Relaxed structures from a DFT study of an O vacancy in amorphous In-Zn oxide (In:Zn = 2:1)

They can include metastable forms and reference structures, such as a clean host or a free molecule. Learned potentials proposed many of the starting structures, and made any amorphous part.

A periodic cell (In48O95Zn24, charge +2), relaxed in r2SCAN:
167
Lattice="13.0111 0 0 0 13.0111 0 0 0 13.0111" pbc="T T T"
In 1.74 9.678 0.043
O 4.928 6.24 0.133
O 8.23 6.513 0.232
In 12.067 8.101 0.173
Zn 1.631 6.407 0.336
O 5.665 8.948 0.305
O 7.901 2.746 0.392
O 4.162 3.559 0.508
In 11.913 4.039 0.573
O 11.019 1.953 0.752
In 2.085 3.132 0.943
O 12.705 5.992 0.948
In 2.08 12.818 0.896
Zn 6.016 3.01 1.115
O 2.677 8.048 1.054
O 3.115 11.072 1.214
In 6.475 7.144 1.348
Zn 4.99 10.41 1.341
O 10.627 11.165 1.349
O 6.815 11.281 1.289
O 0.064 12.649 1.309
Zn 6.679 0.187 1.426
O 9.943 4.503 1.404
O 0.307 9.427 1.552
In 9.266 9.52 1.612
O 10.754 8.064 1.746
O 6.411 4.872 1.843
O 2.197 5.105 1.836
In 9.261 2.502 1.981
In 9.539 6.426 2.002
O 0.2 3.262 2.116
In 4.251 5.325 2.084
O 2.398 1.43 2.172
O 8.345 0.632 2.528
In 12.331 1.359 2.473
O 5.924 1.632 2.639
O 8.055 7.891 2.609
Zn 9.612 12.269 2.604
Zn 1.57 8.296 2.666
In 12.376 10.926 2.689
Zn 0.393 5.291 2.795
O 5 7.123 2.875
O 5.001 10.317 3.267
Zn 3.092 11.058 3.254
In 4.034 1.922 3.382
O 9.046 10.522 3.493
O 11.32 12.618 3.493
O 10.682 2.263 3.603
Zn 6.607 4.611 3.717
In 6.999 10.598 3.687
O 8.237 3.426 3.756
O 0.71 6.995 3.84
O 1.135 11.632 3.764
O 4.585 3.986 3.854
O 9.987 6.163 4.044
O 2.542 9.302 4.005
O 3.776 12.866 4.083
In 7.34 1.501 4.336
O 12.02 9.449 4.296
In 4.602 8.532 4.353
In 10.255 4.106 4.544
O 12.306 4.754 4.492
Zn 8.164 7.443 4.625
O 12.981 1.412 4.676
In 11.701 7.298 4.678
In 1.774 0.379 4.783
O 2.571 2.34 4.899
O 6.741 12.3 4.928
O 6.816 8.877 5.004
In 10.832 0.728 5.148
Zn 10.273 9.956 5.115
In 0.688 3.364 5.217
O 7.008 5.862 5.168
In 1.044 10.218 5.338
In 1.856 6.816 5.657
O 8.832 1.082 5.799
O 6.272 2.625 5.84
O 3.962 7.2 5.833
O 9.786 8.119 5.842
In 4.68 12.067 5.803
In 3.934 3.784 5.926
O 2.048 4.816 6.001
O 4.581 10.039 6.134
O 9.981 11.531 6.148
O 2.391 12.059 6.289
O 9.603 3.729 6.493
In 7.566 4.281 6.479
O 12.706 6.983 6.582
O 1.692 8.693 6.595
Zn 5.741 6.564 6.677
In 8.065 12.275 6.659
Zn 6.35 9.414 6.813
O 12.648 10.381 6.86
O 11.263 0.793 7.184
O 12.916 3.316 7.186
O 5.123 4.819 7.337
O 3.843 2.257 7.406
O 5.76 12.878 7.426
In 3.542 8.693 7.556
In 12.591 5.249 7.709
In 9.443 7.194 7.694
Zn 0.054 8.667 7.701
In 11.413 11.735 7.696
O 7.693 6.064 7.788
In 5.82 1.943 7.888
In 9.424 2.054 7.877
O 7.327 10.652 7.88
O 5.522 8.082 8.012
In 2.274 12.122 8.325
O 7.526 3.161 8.39
O 10.722 5.762 8.411
O 8.489 0.229 8.515
In 12.599 1.716 8.501
O 2.648 6.889 8.563
Zn 3.905 5.408 8.761
O 3.058 10.312 8.799
O 0.28 12.578 8.799
Zn 2.976 2.188 9.077
In 6.386 12.133 9.311
O 9.57 8.47 9.364
Zn 8.122 9.712 9.368
O 10.853 2.309 9.476
In 7.133 4.974 9.528
O 3.234 0.344 9.631
O 0.074 8.981 9.574
O 10.883 11.214 9.623
O 1.093 2.322 9.77
O 0.084 5.555 9.792
O 5.924 1.121 9.983
O 3.442 3.85 10.031
Zn 5.36 7.865 9.986
O 5.343 5.923 10.085
Zn 9.407 12.41 10.129
In 1.661 7.477 10.295
Zn 11.22 9.073 10.344
In 10.969 5.579 10.447
In 12.979 11.226 10.473
O 7.851 11.303 10.56
In 1.426 4.229 10.7
O 8.768 5.678 10.678
O 6.98 8.654 10.656
Zn 3.519 10.4 10.65
O 3.624 8.463 10.923
O 5.142 11.42 11.059
O 6.695 3.856 11.333
In 4.35 0.401 11.403
O 9.057 0.821 11.404
Zn 0.9 1.295 11.448
O 12.284 0.212 11.538
In 7.241 1.786 11.517
O 10.872 7.398 11.545
In 8.702 7.687 11.478
In 10.822 1.84 11.573
O 1.841 11.129 11.567
In 4.554 4.755 11.716
O 2.457 5.763 11.673
O 10.676 4.01 11.814
O 11.979 10.15 12.005
O 0.849 7.957 12.133
In 6.869 10.32 12.17
O 2.585 1.077 12.371
O 0.634 3.204 12.378
In 8.505 4.565 12.546
Zn 4.101 7.891 12.703
O 8.691 9.405 12.685
O 5.809 0.954 12.833
Zn 11.703 11.903 12.946

A periodic cell (In48O95Zn24, charge +2), relaxed in HSE06:
167
Lattice="13.0111 0 0 0 13.0111 0 0 0 13.0111" pbc="T T T"
O 4.918 6.245 0.141
In 1.716 9.693 0.051
O 8.215 6.502 0.238
In 12.062 8.108 0.154
Zn 1.625 6.413 0.335
O 5.684 8.946 0.32
O 7.906 2.761 0.39
O 4.14 3.582 0.48
In 11.919 4.034 0.556
O 11.015 1.958 0.743
O 12.705 5.98 0.937
In 2.089 12.843 0.934
In 2.087 3.157 0.951
O 2.648 8.069 1.048
Zn 5.994 3.002 1.093
O 6.771 11.34 1.141
O 3.104 11.091 1.225
Zn 5.006 10.441 1.327
O 0.076 12.665 1.338
Zn 6.679 0.221 1.401
O 9.948 4.509 1.377
In 6.469 7.14 1.355
O 10.633 11.156 1.375
O 0.289 9.45 1.554
In 9.27 9.51 1.613
O 10.739 8.054 1.699
O 2.206 5.111 1.849
O 6.377 4.861 1.856
In 9.264 2.51 1.966
In 9.546 6.419 1.992
O 0.197 3.251 2.086
In 4.253 5.322 2.088
O 2.442 1.465 2.161
O 8.349 0.644 2.521
In 12.321 1.37 2.463
O 8.065 7.858 2.613
Zn 9.6 12.262 2.619
O 5.921 1.634 2.66
Zn 1.55 8.314 2.669
In 12.372 10.939 2.71
Zn 0.385 5.289 2.789
O 4.99 7.122 2.871
O 5.044 10.3 3.252
Zn 3.112 11.063 3.258
In 4.041 1.913 3.41
O 9.004 10.508 3.476
O 11.307 12.622 3.507
O 10.69 2.273 3.588
O 8.259 3.423 3.736
Zn 6.602 4.577 3.724
In 6.993 10.558 3.794
O 1.122 11.63 3.798
O 4.571 3.969 3.874
O 0.704 6.999 3.85
O 10.039 6.149 4.018
O 2.547 9.318 3.997
O 3.771 12.855 4.103
In 7.372 1.507 4.329
In 4.585 8.529 4.339
O 12.004 9.434 4.294
In 10.267 4.105 4.534
O 12.326 4.715 4.483
Zn 8.161 7.416 4.626
O 12.996 1.414 4.657
In 11.71 7.292 4.694
In 1.773 0.369 4.806
O 2.573 2.317 4.924
O 6.801 8.838 5.041
O 6.742 12.279 4.969
In 10.861 0.763 5.136
Zn 10.27 9.927 5.135
In 0.696 3.352 5.235
O 7.022 5.833 5.174
In 1.049 10.209 5.34
In 1.848 6.799 5.653
O 8.863 1.046 5.77
O 6.328 2.613 5.847
O 3.941 7.213 5.815
O 9.784 8.076 5.849
In 4.67 12.073 5.832
In 3.925 3.789 5.934
O 2.052 4.809 5.988
O 4.57 10.044 6.116
O 9.96 11.465 6.198
O 2.403 12.089 6.319
O 9.602 3.703 6.472
In 7.577 4.281 6.496
O 12.709 6.953 6.585
O 1.689 8.676 6.573
Zn 5.726 6.563 6.652
In 8.082 12.267 6.668
Zn 6.319 9.424 6.839
O 12.665 10.383 6.853
O 11.293 0.773 7.16
O 12.913 3.315 7.19
O 5.107 4.836 7.318
O 3.882 2.292 7.423
O 5.731 12.879 7.445
In 3.53 8.691 7.543
In 12.567 5.236 7.723
In 9.437 7.187 7.709
Zn 0.067 8.665 7.699
In 11.426 11.728 7.685
O 7.705 6.049 7.801
In 5.845 1.935 7.881
In 9.43 2.049 7.862
O 7.308 10.663 7.889
O 5.495 8.074 8.006
In 2.278 12.125 8.348
O 7.531 3.167 8.392
O 10.713 5.762 8.421
O 8.488 0.249 8.487
In 12.6 1.71 8.5
O 2.647 6.912 8.584
Zn 3.911 5.421 8.765
O 3.072 10.317 8.776
O 0.291 12.574 8.81
Zn 2.987 2.205 9.081
O 9.568 8.477 9.348
In 6.368 12.131 9.314
Zn 8.121 9.721 9.376
O 10.849 2.263 9.459
In 7.146 4.974 9.539
O 3.237 0.359 9.63
O 0.075 8.97 9.571
O 10.889 11.24 9.608
O 1.089 2.328 9.759
O 0.056 5.513 9.788
O 5.939 1.118 9.976
O 3.426 3.874 10.042
Zn 5.369 7.863 9.987
O 5.358 5.915 10.088
Zn 9.39 12.428 10.111
In 1.69 7.504 10.318
Zn 11.225 9.064 10.33
In 10.965 5.585 10.453
In 12.957 11.236 10.478
Zn 3.512 10.4 10.638
O 7.841 11.313 10.552
In 1.42 4.235 10.697
O 8.773 5.685 10.693
O 6.992 8.654 10.665
O 3.637 8.469 10.938
O 5.133 11.437 11.039
O 6.715 3.864 11.33
In 4.359 0.407 11.395
O 9.048 0.85 11.384
Zn 0.918 1.297 11.44
In 7.237 1.806 11.506
O 10.862 7.399 11.539
In 8.696 7.686 11.497
O 1.817 11.085 11.541
O 12.284 0.223 11.554
In 10.819 1.835 11.565
In 4.537 4.783 11.716
O 2.436 5.781 11.661
O 10.694 4 11.796
O 11.966 10.159 11.997
O 0.837 7.973 12.133
In 6.879 10.331 12.171
O 2.589 1.014 12.365
O 0.667 3.21 12.376
In 8.509 4.566 12.544
Zn 4.106 7.914 12.735
O 8.685 9.397 12.699
O 5.792 1.029 12.818
Zn 11.712 11.899 12.967

A periodic cell (In48O95Zn24, charge +2), relaxed in r2SCAN:
167
Lattice="13.0111 0 0 0 13.0111 0 0 0 13.0111" pbc="T T T"
Zn 11.692 11.929 0.03
In 11.948 7.975 0.118
In 1.494 9.697 0.064
O 8.272 6.457 0.218
O 5.566 8.974 0.329
Zn 1.572 6.451 0.355
O 7.84 2.773 0.486
O 4.081 3.625 0.529
In 11.85 4.055 0.846
In 1.985 12.876 0.83
O 11.059 1.947 0.943
O 12.632 6.014 1.045
O 2.663 8.12 0.973
In 1.993 3.27 1.134
Zn 5.913 3.047 1.157
O 6.609 11.426 1.166
Zn 6.601 0.321 1.313
In 6.468 7.19 1.282
Zn 4.781 10.443 1.261
O 2.947 11.109 1.282
O 0.032 12.67 1.432
O 10.638 11.184 1.455
In 9.289 9.541 1.585
O 0.322 9.409 1.746
O 6.436 4.941 1.837
O 10.718 8.036 1.753
O 2.153 5.259 1.859
O 2.451 1.462 2.011
In 9.266 2.429 2.008
O 10.042 4.441 1.999
In 4.221 5.386 1.96
In 9.478 6.416 2.043
O 0.239 3.316 2.471
O 8.298 0.606 2.556
O 5.882 1.622 2.637
O 8.028 7.936 2.556
In 12.354 1.358 2.663
Zn 1.707 8.381 2.702
Zn 9.634 12.263 2.736
O 5.004 7.12 2.846
In 12.418 10.963 2.805
Zn 0.403 5.499 2.851
O 5.02 10.319 3.215
In 6.907 11.065 3.291
Zn 2.987 11.167 3.322
In 3.952 1.796 3.379
O 8.847 10.525 3.424
O 4.439 3.887 3.544
O 11.305 12.643 3.627
O 10.558 2.277 3.738
Zn 6.366 4.623 3.711
O 0.825 7.124 3.904
O 1.078 11.763 3.998
O 8.004 3.565 4.143
O 2.629 9.365 4.117
O 9.841 6.349 4.169
O 3.698 12.858 4.185
In 4.743 8.54 4.331
In 7.241 1.474 4.362
O 12.144 9.454 4.425
In 10.222 4.22 4.499
O 12.216 5.006 4.454
Zn 8.505 7.858 4.535
In 11.779 7.275 4.708
O 12.946 1.523 4.803
O 6.768 12.386 4.907
O 2.621 2.333 4.96
In 0.706 3.531 5.067
In 1.713 0.447 5.327
In 10.791 0.773 5.279
O 6.816 8.109 5.362
In 1.105 10.238 5.438
O 5.867 5.088 5.606
In 4.049 3.863 5.67
O 2.21 4.921 5.651
In 1.95 6.955 5.727
Zn 10.777 10.056 5.684
In 4.76 12.068 5.779
O 8.764 1.208 5.866
O 5.946 2.33 5.883
O 3.987 7.373 5.935
O 9.951 8.26 5.991
O 5.023 10.056 5.991
In 7.525 3.988 6.306
O 10.089 11.743 6.254
O 2.559 11.723 6.359
O 9.623 3.872 6.553
Zn 5.886 6.751 6.602
O 12.87 7.1 6.564
Zn 6.708 9.347 6.827
In 8.088 12.405 6.762
O 1.837 8.852 6.88
O 12.494 10.463 6.932
O 12.949 3.756 7.049
O 11.312 0.979 7.334
O 1.516 1.088 7.418
In 3.817 9.071 7.416
O 5.822 12.825 7.436
O 7.623 5.923 7.59
In 9.365 7.045 7.609
Zn 0.029 8.74 7.646
O 4.086 3.3 7.746
O 7.528 10.669 7.863
In 5.68 1.839 8.023
In 9.497 2.222 7.971
In 0.02 5.553 7.984
O 5.574 8.127 8.047
In 11.435 11.972 7.951
In 12.776 2.106 8.215
O 7.404 3.122 8.313
In 2.264 12.226 8.348
O 8.789 0.347 8.536
O 2.071 6.184 8.538
O 11.016 6.192 8.568
Zn 2.716 2.178 8.806
Zn 3.55 4.922 8.806
O 3.862 10.722 8.755
O 0.333 12.161 9.23
O 3.533 0.503 9.344
O 9.435 8.318 9.312
Zn 8.778 10.092 9.301
In 5.98 11.751 9.268
In 7.051 4.906 9.426
O 10.895 2.841 9.542
O 0.013 8.619 9.546
O 10.6 11.114 9.639
O 5.13 5.688 9.77
Zn 11.294 7.835 9.828
O 0.917 2.179 9.893
Zn 5.369 7.668 9.925
O 6.042 0.926 9.968
O 12.949 5.252 10.111
Zn 9.233 12.538 10.246
O 3.294 3.531 10.297
In 10.828 4.951 10.318
In 1.671 7.184 10.374
O 8.71 5.515 10.543
In 12.732 10.574 10.475
O 7.705 11.278 10.484
Zn 3.482 10.25 10.633
O 3.559 8.27 10.714
O 6.853 8.403 10.836
Zn 0.807 0.486 10.893
In 1.328 3.948 10.98
O 5.025 11.354 11.227
In 4.318 0.431 11.307
O 6.6 3.832 11.301
O 1.756 10.778 11.334
In 8.708 7.636 11.396
O 9.07 0.961 11.492
In 7.194 1.774 11.508
O 10.79 7.103 11.546
O 12.034 0.153 11.592
In 10.903 1.884 11.724
In 4.477 4.688 11.683
O 2.417 5.645 11.737
O 2.379 0.666 12.024
O 10.45 3.955 12.146
O 0.765 7.854 12.125
In 6.809 10.192 12.088
O 12.188 10.105 12.374
In 8.318 4.544 12.491
Zn 4.054 7.914 12.609
O 0.474 3.235 12.703
O 8.666 9.379 12.665
O 5.672 1.122 12.794
O 4.963 6.263 13.008

A periodic cell (In48O95Zn24, charge +2), relaxed in HSE06:
167
Lattice="13.0111 0 0 0 13.0111 0 0 0 13.0111" pbc="T T T"
O 4.967 6.26 0.01
Zn 11.714 11.924 0.037
In 11.943 7.973 0.093
In 1.489 9.695 0.072
O 8.265 6.437 0.214
O 5.579 8.982 0.334
Zn 1.561 6.444 0.363
O 7.841 2.791 0.487
O 4.088 3.642 0.53
In 11.861 4.05 0.815
O 11.043 1.953 0.937
In 1.989 12.89 0.878
O 12.628 6.007 1.044
O 2.638 8.123 0.971
In 2.003 3.281 1.131
Zn 5.921 3.078 1.174
O 6.583 11.465 1.185
Zn 6.602 0.359 1.307
In 6.474 7.179 1.29
Zn 4.79 10.459 1.263
O 2.947 11.125 1.292
O 10.65 11.182 1.466
O 0.037 12.7 1.456
In 9.291 9.547 1.575
O 10.709 8.044 1.702
O 0.327 9.459 1.75
O 6.414 4.954 1.87
O 2.165 5.252 1.869
O 2.491 1.491 2.005
In 9.271 2.451 2.003
O 10.047 4.451 1.955
In 4.223 5.389 1.974
In 9.504 6.419 2.024
O 0.225 3.309 2.422
O 8.052 7.903 2.549
O 8.307 0.639 2.556
In 12.338 1.384 2.664
O 5.882 1.643 2.655
Zn 1.678 8.398 2.707
Zn 9.63 12.27 2.726
O 5 7.133 2.834
In 12.417 10.988 2.82
Zn 0.396 5.469 2.85
O 5.024 10.316 3.219
In 6.885 11.105 3.281
Zn 2.99 11.17 3.331
In 3.956 1.804 3.398
O 8.807 10.539 3.376
O 4.427 3.891 3.572
O 11.298 12.666 3.625
O 10.558 2.295 3.736
Zn 6.356 4.607 3.738
O 0.815 7.109 3.902
O 1.07 11.773 4.019
O 9.896 6.344 4.148
O 2.62 9.37 4.115
O 8.011 3.582 4.163
O 3.702 12.868 4.2
In 4.741 8.546 4.315
In 7.26 1.485 4.362
O 12.153 9.447 4.427
In 10.237 4.221 4.51
O 12.239 4.966 4.476
Zn 8.512 7.839 4.527
In 11.799 7.264 4.727
O 12.955 1.539 4.801
O 6.767 12.397 4.911
O 2.625 2.33 4.981
In 0.716 3.528 5.131
In 1.71 0.45 5.336
In 10.808 0.782 5.277
O 6.823 8.108 5.358
In 1.107 10.24 5.435
O 5.856 5.074 5.643
In 4.045 3.859 5.689
O 2.219 4.922 5.682
In 1.956 6.951 5.699
Zn 10.795 10.031 5.706
O 8.788 1.18 5.835
In 4.758 12.073 5.782
O 5.987 2.334 5.891
O 3.98 7.388 5.904
O 9.954 8.234 5.998
O 5.015 10.066 5.974
In 7.531 3.997 6.315
O 10.109 11.727 6.264
O 2.55 11.729 6.359
O 9.62 3.845 6.542
Zn 5.886 6.763 6.586
O 12.89 7.078 6.57
In 8.113 12.394 6.738
Zn 6.687 9.353 6.821
O 1.846 8.838 6.852
O 12.511 10.445 6.932
O 12.975 3.752 7.096
O 11.319 0.961 7.335
O 1.497 1.071 7.421
In 3.812 9.085 7.384
O 5.779 12.833 7.441
O 7.644 5.925 7.599
In 9.368 7.051 7.628
Zn 0.061 8.726 7.649
O 4.092 3.273 7.754
O 7.528 10.684 7.835
In 11.466 11.956 7.941
In 5.713 1.847 8.007
In 9.494 2.211 7.954
In 0.033 5.555 8.006
O 5.547 8.132 8.033
In 12.772 2.091 8.226
O 7.408 3.139 8.313
In 2.253 12.218 8.344
O 8.725 0.375 8.505
O 2.059 6.17 8.596
O 11.013 6.182 8.563
O 3.834 10.709 8.735
Zn 2.725 2.159 8.829
Zn 3.559 4.909 8.825
O 0.332 12.13 9.231
O 9.436 8.32 9.31
Zn 8.794 10.102 9.27
In 5.984 11.778 9.258
O 3.473 0.47 9.399
In 7.061 4.909 9.43
O 10.871 2.817 9.515
O 0.006 8.61 9.546
O 10.585 11.144 9.612
O 5.146 5.676 9.776
Zn 11.293 7.803 9.838
O 0.915 2.184 9.891
Zn 5.368 7.663 9.911
O 6.01 0.939 9.955
O 12.91 5.209 10.107
Zn 9.196 12.553 10.206
O 3.286 3.545 10.315
In 10.811 4.894 10.27
In 1.702 7.204 10.4
O 8.724 5.501 10.536
In 12.754 10.555 10.472
O 7.688 11.265 10.461
Zn 3.483 10.242 10.611
O 3.574 8.265 10.734
O 6.859 8.373 10.837
Zn 0.809 0.51 10.919
In 1.323 3.963 10.968
O 5.034 11.346 11.197
In 4.307 0.402 11.32
O 6.614 3.842 11.301
O 1.758 10.727 11.334
In 8.709 7.633 11.408
O 9.03 0.982 11.453
In 7.16 1.79 11.491
O 12.032 0.177 11.608
O 10.77 7.12 11.558
In 10.861 1.861 11.738
In 4.472 4.699 11.694
O 2.409 5.652 11.74
O 2.382 0.613 12.057
O 10.46 3.934 12.117
O 0.756 7.856 12.124
In 6.799 10.165 12.054
O 12.183 10.108 12.355
In 8.341 4.537 12.476
Zn 4.059 7.913 12.641
O 0.508 3.257 12.697
O 8.636 9.377 12.676
O 5.668 1.118 12.769

A periodic cell (In48O95Zn24, charge +2), relaxed in r2SCAN:
167
Lattice="13.0111 0 0 0 13.0111 0 0 0 13.0111" pbc="T T T"
O 4.805 6.269 0.047
O 8.166 6.47 0.203
O 5.491 8.955 0.22
O 7.895 2.719 0.438
Zn 1.626 6.166 0.383
In 12.042 7.972 0.378
Zn 11.423 12.818 0.36
O 4.217 3.568 0.486
In 11.934 4.009 0.599
O 11.018 1.755 0.771
In 2.13 3.024 0.845
In 2.021 12.812 0.766
O 2.297 7.945 0.87
O 12.726 6.026 0.951
Zn 6.017 2.965 1.16
O 6.718 11.259 1.211
O 10.659 11.26 1.246
In 6.376 7.184 1.266
Zn 4.875 10.422 1.335
O 2.993 11.044 1.257
Zn 6.626 0.157 1.449
O 9.965 4.468 1.396
O 0.074 12.739 1.455
O 0.221 9.416 1.566
In 9.273 9.54 1.614
O 6.391 4.918 1.824
O 2.224 4.982 1.845
O 10.663 7.995 1.865
In 9.292 2.419 1.987
In 9.378 6.371 2.017
O 2.414 1.389 2.111
O 0.196 3.264 2.13
In 4.257 5.283 2.096
O 8.299 0.591 2.529
O 7.955 7.892 2.544
Zn 1.559 8.316 2.631
In 12.456 1.386 2.67
O 5.866 1.586 2.673
O 4.838 7.209 2.735
In 12.381 10.972 2.7
Zn 9.59 12.244 2.651
Zn 0.451 5.225 2.808
O 4.959 10.418 3.27
Zn 2.957 11.195 3.297
In 3.955 1.862 3.415
O 8.998 10.535 3.418
O 11.274 12.582 3.548
O 10.683 2.237 3.635
O 8.224 3.381 3.703
Zn 6.625 4.567 3.695
In 6.979 10.601 3.671
O 0.754 6.954 3.773
O 4.611 3.964 3.859
O 2.51 9.337 3.948
O 1.039 11.706 3.901
O 9.893 6.141 4.04
O 3.668 12.906 4.247
In 7.33 1.468 4.348
In 4.559 8.59 4.283
O 12.067 9.367 4.25
O 12.259 4.784 4.402
In 11.697 7.207 4.539
In 10.214 4.08 4.552
Zn 8.199 7.461 4.604
O 12.973 1.42 4.75
O 2.551 2.382 4.918
O 6.832 8.855 4.934
O 6.733 12.265 4.986
O 7.023 5.862 5.124
In 10.852 0.677 5.207
In 0.676 3.405 5.196
In 1.736 0.387 5.273
In 1.023 10.169 5.344
Zn 10.609 9.885 5.46
In 1.857 6.809 5.604
O 3.922 7.208 5.709
O 8.851 1.033 5.787
In 4.66 11.972 5.817
O 6.305 2.558 5.877
In 3.932 3.776 5.926
O 9.808 8.087 5.876
O 2.02 4.821 6.09
O 4.679 9.955 6.104
O 9.949 11.437 6.313
O 2.424 11.633 6.282
Zn 5.665 6.584 6.439
O 12.698 6.924 6.438
O 9.508 3.758 6.473
In 7.466 4.305 6.515
O 1.7 8.658 6.623
Zn 6.495 9.432 6.742
In 8.061 12.25 6.711
O 12.398 10.231 6.791
O 12.619 3.393 6.98
O 11.235 0.675 7.248
O 5.193 4.871 7.229
O 1.451 0.94 7.355
O 4.003 2.412 7.525
In 3.59 8.749 7.538
O 5.655 12.787 7.488
Zn 12.975 8.55 7.56
In 12.566 5.271 7.663
In 9.446 7.193 7.715
In 9.464 2.074 7.822
O 5.606 8.049 7.8
In 5.909 1.843 7.931
O 7.721 6.066 7.865
In 11.383 11.655 7.894
O 7.366 10.606 7.976
In 12.718 1.751 8.243
In 2.076 12.068 8.284
O 7.558 3.122 8.41
O 10.735 5.794 8.431
O 8.45 0.312 8.498
O 2.947 6.957 8.615
Zn 2.697 1.985 8.745
Zn 4.037 5.335 8.759
O 3.268 10.42 8.808
O 0.143 12.161 9.073
O 10.961 2.448 9.321
In 6.156 11.943 9.339
O 9.68 8.425 9.449
O 0.075 8.463 9.419
Zn 8.408 9.868 9.483
In 7.273 4.868 9.553
Zn 6.001 7.645 9.572
O 0.109 5.436 9.711
O 2.924 0.283 9.824
O 1.015 2.325 9.775
O 10.656 11.183 9.821
O 5.91 1.032 10.006
O 3.489 3.912 10.11
O 5.498 5.888 10.066
Zn 9.244 12.52 10.128
In 1.672 7.401 10.162
Zn 11.44 8.636 10.347
In 11.03 5.436 10.425
O 7.119 8.669 10.634
O 7.727 11.373 10.623
In 1.473 4.17 10.691
O 8.85 5.613 10.718
Zn 3.31 10.584 10.699
In 12.575 11.325 10.886
Zn 1.243 0.784 10.996
O 5.005 11.439 11.136
In 10.948 1.924 11.343
O 6.744 3.798 11.347
In 4.336 0.509 11.408
O 9.139 0.942 11.39
O 2.759 8.854 11.376
In 7.254 1.727 11.545
In 8.791 7.641 11.505
O 12.29 0.308 11.625
O 2.205 5.974 11.591
In 4.702 4.692 11.7
O 10.953 7.188 11.681
O 1.591 11.542 11.817
O 10.702 3.947 11.851
O 12.53 9.487 11.915
In 6.825 10.288 12.2
O 2.583 1.242 12.379
O 0.638 3.466 12.447
In 8.537 4.508 12.579
Zn 3.896 7.886 12.649
O 8.687 9.371 12.696
O 5.802 0.978 12.857
In 1.574 9.758 12.978

A periodic cell (In48O95Zn24, charge +2), relaxed in r2SCAN:
167
Lattice="13.0111 0 0 0 13.0111 0 0 0 13.0111" pbc="T T T"
O 4.793 6.259 0.026
O 8.156 6.452 0.18
O 5.477 8.942 0.214
Zn 11.43 12.807 0.347
O 7.908 2.697 0.41
Zn 1.625 6.16 0.385
In 12.033 7.957 0.358
O 4.204 3.554 0.469
In 11.927 3.988 0.584
O 11.02 1.741 0.75
In 2.121 3.015 0.849
In 2.024 12.803 0.784
O 12.721 6.013 0.94
O 2.3 7.941 0.862
Zn 6.015 2.928 1.126
In 6.366 7.168 1.245
O 6.71 11.243 1.224
O 10.664 11.251 1.234
Zn 4.853 10.408 1.321
O 2.969 11.025 1.265
O 9.963 4.455 1.378
Zn 6.631 0.143 1.451
O 0.075 12.724 1.454
O 0.213 9.395 1.565
In 9.265 9.535 1.586
O 6.383 4.889 1.8
O 2.221 4.973 1.843
O 10.651 7.989 1.836
In 9.292 2.405 1.97
In 9.375 6.359 1.993
O 2.407 1.386 2.124
O 0.189 3.255 2.122
In 4.257 5.259 2.085
O 8.304 0.579 2.517
O 7.951 7.873 2.514
Zn 1.554 8.302 2.627
Zn 9.594 12.231 2.646
In 12.459 1.374 2.67
O 5.865 1.571 2.674
O 4.839 7.183 2.726
In 12.377 10.952 2.701
Zn 0.446 5.217 2.802
O 4.936 10.413 3.259
Zn 2.942 11.173 3.304
In 3.957 1.854 3.42
O 8.994 10.52 3.395
O 11.278 12.568 3.543
O 10.684 2.222 3.621
In 6.97 10.601 3.628
O 8.227 3.37 3.689
Zn 6.624 4.549 3.675
O 0.761 6.94 3.777
O 4.61 3.95 3.86
O 1.033 11.689 3.92
O 9.898 6.131 4.017
O 2.492 9.312 3.963
O 12.057 9.351 4.24
O 3.648 12.896 4.248
In 7.336 1.454 4.341
In 4.558 8.574 4.262
O 12.26 4.777 4.399
In 10.214 4.068 4.532
In 11.698 7.199 4.531
Zn 8.198 7.441 4.576
O 12.979 1.416 4.749
O 2.554 2.375 4.928
O 6.826 8.836 4.877
O 6.739 12.254 4.961
O 7.024 5.842 5.108
In 10.853 0.657 5.204
In 0.686 3.405 5.192
In 1.734 0.377 5.289
In 1.018 10.155 5.363
Zn 10.597 9.875 5.46
In 1.868 6.824 5.616
O 3.925 7.212 5.708
O 8.859 1.02 5.772
In 4.678 11.961 5.785
O 6.311 2.535 5.878
In 3.939 3.749 5.939
O 9.797 8.071 5.863
O 2.025 4.825 6.105
O 4.688 9.943 6.071
O 9.934 11.426 6.32
O 2.428 11.612 6.309
Zn 5.664 6.565 6.415
O 12.72 6.934 6.429
O 9.516 3.755 6.458
In 7.466 4.281 6.503
O 1.728 8.681 6.686
Zn 6.519 9.404 6.679
In 8.04 12.246 6.726
O 12.364 10.198 6.767
O 12.614 3.396 6.967
O 11.274 0.656 7.239
O 5.184 4.867 7.226
O 1.479 0.947 7.367
O 4.034 2.379 7.535
In 3.641 8.787 7.549
O 5.665 12.76 7.46
In 12.567 5.274 7.645
Zn 12.965 8.549 7.569
In 9.427 7.189 7.706
In 9.488 2.073 7.801
O 5.637 8.035 7.771
O 7.721 6.038 7.851
O 7.313 10.583 7.94
In 11.389 11.64 7.891
In 5.941 1.791 7.951
In 12.738 1.76 8.227
In 2.158 12.105 8.299
O 7.566 3.105 8.402
O 10.745 5.812 8.419
O 8.486 0.338 8.465
O 2.992 7.012 8.65
Zn 4.03 5.345 8.748
Zn 2.735 2.033 8.789
O 3.668 10.595 8.827
O 0.208 12.041 9.038
O 10.978 2.452 9.306
In 5.879 11.758 9.297
O 9.641 8.434 9.438
O 0.057 8.472 9.426
In 7.267 4.846 9.539
Zn 8.319 9.84 9.452
Zn 5.974 7.618 9.553
O 0.116 5.448 9.695
O 1.016 2.327 9.774
O 10.66 11.199 9.821
O 2.928 0.309 9.856
O 5.887 0.949 10.001
O 3.466 3.908 10.085
O 5.494 5.862 10.059
Zn 9.151 12.468 10.085
In 1.642 7.379 10.155
Zn 11.406 8.653 10.335
In 11.021 5.427 10.41
O 7.596 11.354 10.541
O 7.077 8.64 10.633
In 1.457 4.17 10.693
O 8.842 5.598 10.701
Zn 3.259 10.607 10.737
In 12.58 11.315 10.87
Zn 1.237 0.803 11.015
In 10.925 1.894 11.319
O 6.733 3.761 11.323
O 2.73 8.851 11.345
O 4.944 11.432 11.276
In 4.342 0.511 11.449
O 9.132 0.884 11.377
In 7.252 1.685 11.505
In 8.77 7.633 11.488
O 12.307 0.303 11.604
O 2.195 5.967 11.59
In 4.699 4.671 11.688
O 10.939 7.185 11.657
O 10.701 3.928 11.829
O 1.599 11.521 11.804
O 12.515 9.484 11.915
In 6.798 10.288 12.19
O 2.576 1.235 12.401
O 0.635 3.451 12.443
In 8.53 4.488 12.558
Zn 3.886 7.88 12.619
O 8.67 9.377 12.667
O 5.812 1.005 12.877
In 1.556 9.744 12.978
